Relaxed structures: GaAs/In0.75Ga0.25As0.4375P0.5625 on GaAs(001)

Each layer is strained to the substrate's lattice, and an alloy is one quasirandom cell.

A superlattice of the two layers (As35Ga30In18P13), relaxed in r2SCAN:
96
Lattice="7.9917 0 0 0 7.9917 0 0 0 35.184" pbc="T T T"
Ga 7.989 0.006 0.701
Ga 0.005 3.988 0.706
Ga 3.992 4.025 0.695
Ga 4.001 7.959 0.687
As 2.001 4.013 2.115
As 5.992 4.012 2.108
As 2.002 7.973 2.104
As 5.992 7.974 2.11
Ga 2.005 1.995 3.501
Ga 5.987 1.998 3.502
Ga 1.995 5.996 3.535
Ga 5.997 5.993 3.534
As 0 1.997 4.913
As 3.996 1.997 4.925
As 0 5.995 4.943
As 3.996 5.995 4.939
Ga 0 0.006 6.34
Ga 3.997 0.003 6.343
Ga 0 3.99 6.339
Ga 3.996 3.994 6.342
As 1.997 0.002 7.752
As 5.995 0.002 7.753
As 1.997 3.995 7.752
As 5.995 3.995 7.753
Ga 1.998 1.999 9.161
Ga 5.995 1.998 9.163
Ga 1.997 5.994 9.165
Ga 5.995 5.995 9.166
As 0.001 1.999 10.571
As 3.995 1.998 10.568
As 0.001 5.994 10.579
As 3.995 5.995 10.578
Ga 0.002 0.005 11.985
Ga 3.994 0.007 11.984
Ga 0 3.992 11.986
Ga 3.997 3.99 11.982
As 1.998 0.012 13.401
As 5.994 0.011 13.391
As 2.001 3.986 13.394
As 5.992 3.987 13.397
Ga 1.997 2.004 14.834
Ga 5.995 1.995 14.828
Ga 2.004 5.991 14.789
Ga 5.987 5.999 14.786
As 4 1.996 16.238
As 7.988 2.007 16.24
As 3.996 6.001 16.188
As 7.991 5.99 16.163
In 0.007 7.955 17.835
In 4.024 4.021 17.855
In 7.962 4.038 17.858
In 3.99 7.972 17.873
P 5.992 4.089 19.423
As 1.998 4.061 19.461
As 1.978 7.92 19.511
As 6.014 7.913 19.485
In 6.022 2.076 20.934
Ga 5.972 5.925 20.886
Ga 2.021 5.967 20.949
In 1.957 2.017 21.053
P 4.017 5.962 22.232
As 7.972 5.887 22.344
P 4.035 2.005 22.45
P 7.937 2.116 22.577
In 4.07 7.919 23.839
In 4.014 4.046 23.895
In 7.92 7.971 23.913
Ga 7.96 4.022 23.958
P 1.912 4.012 25.299
As 2.025 0.003 25.401
P 6.065 4.097 25.399
P 5.968 7.884 25.5
In 5.978 2.019 26.881
In 2.016 2.082 26.928
In 2.021 5.928 26.921
Ga 5.972 5.965 26.858
P 4.118 5.944 28.318
As 7.876 5.969 28.365
P 4.014 2.038 28.46
As 7.977 2.022 28.529
In 4.026 7.943 29.874
In 4.073 4.04 29.985
In 7.976 7.927 30.039
In 7.921 4.062 30.108
As 2.039 4.099 31.596
As 2.056 7.881 31.573
As 5.945 7.901 31.621
P 5.954 4.089 31.666
In 2.014 1.989 33.094
In 5.976 2.027 33.11
Ga 2.065 5.994 33.097
Ga 5.927 5.961 33.081
As 7.989 5.992 34.45
P 3.999 5.988 34.492
P 0.004 1.997 34.616
P 3.992 1.999 34.649
